Relaxed structures from a DFT study of the etch step (*Ge)(*GeH)(*Si)SiH + HF(g) → (*Ge)(*GeH)SiHF + *SiH (HF breaking the Si-Si back bond) on Si0.5Ge0.5(100)-(2×1), with one H on each dimer atom

They can include metastable forms, forms that only their symmetry keeps from distorting, and reference structures, such as a clean host or a free molecule. Many lattices were held, and may come from another functional. Learned potentials proposed many of the starting structures, and made any amorphous part.

A slab (1 F, 28 Ge, 25 H and 28 Si atoms), relaxed in r2SCAN+rVV10 with the first 32 atoms held:
82
Lattice="11.0667 0 0 0 11.0667 0 0 0 25" pbc="T T F"
H 3.598 0.842 6.015
H 9.121 0.841 6.005
H 4.704 1.916 6.021
H 10.257 1.954 6.036
H 0.807 3.582 6.037
H 6.372 3.599 6.016
H 1.93 4.685 6.029
H 7.483 4.721 6.046
H 9.133 6.326 6.044
H 3.584 6.371 6
H 4.724 7.489 6.036
H 10.237 7.505 6.044
H 0.831 9.102 6.049
H 6.342 9.119 6.042
H 1.928 10.234 6.016
H 7.467 10.225 6.018
Ge 2.767 0 6.959
Ge 8.3 0 6.959
Si 0 2.767 6.959
Ge 5.533 2.767 6.959
Ge 2.767 5.533 6.959
Si 8.3 5.533 6.959
Si 0 8.3 6.959
Si 5.533 8.3 6.959
Si 1.383 1.383 8.343
Ge 6.917 1.383 8.343
Si 4.15 4.15 8.343
Ge 9.683 4.15 8.343
Si 1.383 6.917 8.343
Si 6.917 6.917 8.343
Ge 4.15 9.683 8.343
Ge 9.683 9.683 8.343
Si 2.724 2.807 9.675
Si 0.055 5.511 9.705
Ge 5.53 5.538 9.728
Ge 2.752 8.281 9.745
Si 8.257 8.3 9.69
Si 5.548 11.048 9.719
Ge -0.001 0.045 9.766
Ge 8.331 2.743 9.791
Ge 4.114 1.383 10.995
Ge 9.667 6.899 10.992
Si 1.368 4.125 11.137
Si 6.932 4.166 11.066
Si 1.4 9.706 11.068
Si 9.716 1.401 11.235
Ge 4.16 6.927 11.231
Ge 6.904 9.664 11.176
Ge 5.533 2.778 12.373
Si 8.278 5.541 12.363
Ge 11.053 8.326 12.374
Si 2.774 11.05 12.375
Si 0.041 2.761 12.584
Ge 2.727 5.494 12.621
Ge 8.336 11.063 12.64
Si 5.532 8.312 12.659
Si 1.459 1.286 13.828
Si 6.979 6.83 13.845
Ge 6.823 1.435 13.943
Ge 9.631 4.23 13.858
Ge 1.292 6.993 13.944
Si 9.785 9.625 13.921
Si 4.085 9.777 13.869
Ge 4.224 4.082 13.958
Si 4.992 0.461 15.135
Si 6.067 5.076 15.129
Si 10.534 6.037 15.146
Ge 8.81 7.772 15.099
Si 0.511 10.599 15.087
Ge 3.256 2.183 15.156
Ge 7.775 3.319 15.169
Ge 2.268 8.88 15.156
H 5.344 0.08 16.53
H 5.732 5.479 16.524
H 0.156 11.02 16.474
H 2.819 2.53 16.596
H 8.189 2.977 16.619
H 10.853 5.652 16.552
H 8.362 8.139 16.554
H 6.573 8.254 16.618
F 5.648 8.376 16.581
H 2.653 8.537 16.61

A slab (1 F, 28 Ge, 25 H and 28 Si atoms), relaxed in r2SCAN+rVV10 with the first 32 atoms held:
82
Lattice="11.0667 0 0 0 11.0667 0 0 0 25" pbc="T T F"
H 3.598 0.842 6.015
H 9.121 0.841 6.005
H 4.704 1.916 6.021
H 10.257 1.954 6.036
H 0.807 3.582 6.037
H 6.372 3.599 6.016
H 1.93 4.685 6.029
H 7.483 4.721 6.046
H 9.133 6.326 6.044
H 3.584 6.371 6
H 4.724 7.489 6.036
H 10.237 7.505 6.044
H 0.831 9.102 6.049
H 6.342 9.119 6.042
H 1.928 10.234 6.016
H 7.467 10.225 6.018
Ge 2.767 0 6.959
Ge 8.3 0 6.959
Si 0 2.767 6.959
Ge 5.533 2.767 6.959
Ge 2.767 5.533 6.959
Si 8.3 5.533 6.959
Si 0 8.3 6.959
Si 5.533 8.3 6.959
Si 1.383 1.383 8.343
Ge 6.917 1.383 8.343
Si 4.15 4.15 8.343
Ge 9.683 4.15 8.343
Si 1.383 6.917 8.343
Si 6.917 6.917 8.343
Ge 4.15 9.683 8.343
Ge 9.683 9.683 8.343
Si 2.725 2.806 9.675
Si 0.055 5.512 9.704
Ge 5.532 5.536 9.729
Ge 2.752 8.281 9.746
Si 8.255 8.301 9.69
Si 5.549 11.047 9.719
Ge 11.065 0.046 9.765
Ge 8.332 2.741 9.793
Ge 4.115 1.382 10.995
Ge 9.668 6.9 10.989
Si 1.366 4.124 11.135
Si 6.934 4.165 11.069
Si 1.399 9.706 11.067
Si 9.716 1.398 11.238
Ge 4.163 6.925 11.231
Ge 6.903 9.665 11.177
Ge 5.535 2.774 12.376
Si 8.281 5.544 12.363
Ge 11.05 8.328 12.371
Si 2.772 11.05 12.374
Si 0.041 2.761 12.584
Ge 2.722 5.497 12.618
Ge 8.339 11.057 12.646
Si 5.533 8.312 12.659
Si 1.456 1.284 13.828
Si 6.998 6.847 13.845
Ge 6.822 1.429 13.948
Ge 9.639 4.239 13.859
Ge 1.286 6.992 13.939
Si 9.778 9.609 13.926
Si 4.081 9.773 13.867
Ge 4.209 4.073 13.954
Si 4.992 0.45 15.139
Si 6.076 5.065 15.085
Si 10.528 6.051 15.148
Ge 8.801 7.782 15.142
Si 0.503 10.595 15.081
Ge 3.253 2.172 15.162
Ge 7.788 3.312 15.168
Ge 2.26 8.88 15.151
H 5.345 0.05 16.53
H 5.736 5.486 16.493
H 10.869 5.646 16.542
H 0.153 11.016 16.469
H 2.817 2.527 16.602
H 8.181 2.995 16.629
H 5.568 7.235 16.59
H 8.371 8.146 16.578
F 5.431 8.158 16.59
H 2.631 8.539 16.608

A slab (1 F, 28 Ge, 25 H and 28 Si atoms), relaxed in r2SCAN+rVV10 with the first 32 atoms held:
82
Lattice="11.0667 0 0 0 11.0667 0 0 0 25" pbc="T T F"
H 3.598 0.842 6.015
H 9.121 0.841 6.005
H 4.704 1.916 6.021
H 10.257 1.954 6.036
H 0.807 3.582 6.037
H 6.372 3.599 6.016
H 1.93 4.685 6.029
H 7.483 4.721 6.046
H 9.133 6.326 6.044
H 3.584 6.371 6
H 4.724 7.489 6.036
H 10.237 7.505 6.044
H 0.831 9.102 6.049
H 6.342 9.119 6.042
H 1.928 10.234 6.016
H 7.467 10.225 6.018
Ge 2.767 0 6.959
Ge 8.3 0 6.959
Si 0 2.767 6.959
Ge 5.533 2.767 6.959
Ge 2.767 5.533 6.959
Si 8.3 5.533 6.959
Si 0 8.3 6.959
Si 5.533 8.3 6.959
Si 1.383 1.383 8.343
Ge 6.917 1.383 8.343
Si 4.15 4.15 8.343
Ge 9.683 4.15 8.343
Si 1.383 6.917 8.343
Si 6.917 6.917 8.343
Ge 4.15 9.683 8.343
Ge 9.683 9.683 8.343
Si 2.725 2.806 9.675
Si 0.055 5.512 9.704
Ge 5.532 5.536 9.728
Ge 2.753 8.28 9.746
Si 8.256 8.301 9.69
Si 5.549 11.048 9.719
Ge 11.065 0.046 9.766
Ge 8.333 2.742 9.793
Ge 4.115 1.382 10.995
Ge 9.669 6.9 10.989
Si 1.367 4.125 11.135
Si 6.935 4.166 11.069
Si 1.399 9.706 11.067
Si 9.716 1.399 11.239
Ge 4.164 6.926 11.231
Ge 6.903 9.666 11.176
Ge 5.538 2.773 12.376
Si 8.283 5.543 12.363
Ge 11.052 8.327 12.371
Si 2.774 11.05 12.374
Si 0.042 2.761 12.585
Ge 2.724 5.496 12.616
Ge 8.338 11.058 12.647
Si 5.535 8.313 12.659
Si 1.458 1.284 13.828
Si 7.001 6.849 13.843
Ge 9.642 4.24 13.86
Ge 1.291 6.992 13.938
Si 9.78 9.611 13.925
Si 4.082 9.775 13.867
Ge 6.825 1.432 13.953
Ge 4.211 4.073 13.953
Si 4.994 0.45 15.141
Si 6.077 5.069 15.084
Si 10.532 6.051 15.147
Ge 8.805 7.782 15.141
Ge 2.261 8.882 15.15
Si 0.503 10.597 15.081
Ge 3.257 2.173 15.161
Ge 7.79 3.319 15.173
H 5.345 0.051 16.532
H 5.737 5.499 16.49
H 10.873 5.646 16.542
H 5.58 7.26 16.548
F 5.436 8.18 16.498
H 0.155 11.016 16.47
H 2.819 2.528 16.6
H 8.181 3.002 16.634
H 8.375 8.145 16.578
H 2.631 8.54 16.607

A slab (1 F, 28 Ge, 25 H and 28 Si atoms), relaxed in r2SCAN+rVV10 with the first 32 atoms held:
82
Lattice="11.0667 0 0 0 11.0667 0 0 0 25" pbc="T T F"
H 3.598 0.842 6.015
H 9.121 0.841 6.006
H 4.704 1.916 6.021
H 10.257 1.954 6.036
H 0.807 3.582 6.037
H 6.372 3.599 6.017
H 1.93 4.685 6.029
H 7.483 4.721 6.046
H 9.133 6.326 6.044
H 3.584 6.371 6
H 4.724 7.488 6.036
H 10.237 7.505 6.044
H 0.831 9.102 6.049
H 6.342 9.119 6.042
H 1.928 10.234 6.017
H 7.467 10.225 6.018
Ge 2.767 0 6.959
Ge 8.3 0 6.959
Si 0 2.767 6.959
Ge 5.533 2.767 6.959
Ge 2.767 5.533 6.959
Si 8.3 5.533 6.959
Si 0 8.3 6.959
Si 5.533 8.3 6.959
Si 1.383 1.383 8.343
Ge 6.917 1.383 8.343
Si 4.15 4.15 8.343
Ge 9.683 4.15 8.343
Si 1.383 6.917 8.343
Si 6.917 6.917 8.343
Ge 4.15 9.683 8.343
Ge 9.683 9.683 8.343
Si 5.536 0.009 9.708
Si 2.726 2.81 9.686
Si 0.07 5.505 9.717
Ge 5.53 5.53 9.728
Ge 2.752 8.268 9.746
Si 8.263 8.292 9.682
Ge 11.061 0.046 9.764
Ge 8.324 2.742 9.795
Ge 4.122 1.409 11.022
Ge 9.669 6.884 10.993
Si 6.917 4.156 11.079
Si 1.392 9.693 11.053
Ge 6.914 9.701 11.113
Si 9.714 1.406 11.236
Si 1.394 4.127 11.176
Ge 4.167 6.914 11.239
Ge 5.548 2.786 12.446
Si 8.26 5.535 12.362
Ge 11.059 8.307 12.37
Si 2.75 11.052 12.35
Si 0.021 2.772 12.597
Si 5.536 8.382 12.569
Ge 8.348 11.034 12.621
Ge 2.776 5.483 12.702
Si 7.015 6.973 13.732
Si 1.409 1.246 13.807
Si 4.059 9.765 13.82
Ge 9.591 4.237 13.883
Si 9.778 9.588 13.914
Ge 6.835 1.362 13.953
Ge 1.272 6.968 13.96
Ge 4.236 4.019 14.105
H 6.093 6.1 14.5
Si 4.967 0.405 15.125
Ge 8.773 7.795 15.136
Ge 2.255 8.866 15.134
Si 0.486 10.571 15.076
Ge 3.185 2.085 15.154
Si 10.49 6.052 15.167
Ge 7.899 3.12 15.264
Si 5.855 4.243 15.92
H 0.143 11.001 16.463
H 5.317 11.035 16.507
H 2.753 2.397 16.605
H 8.544 2.562 16.557
H 10.822 5.657 16.567
H 8.306 8.184 16.552
H 2.679 8.546 16.584
F 6.027 5.624 16.731
H 5.307 3.315 16.954
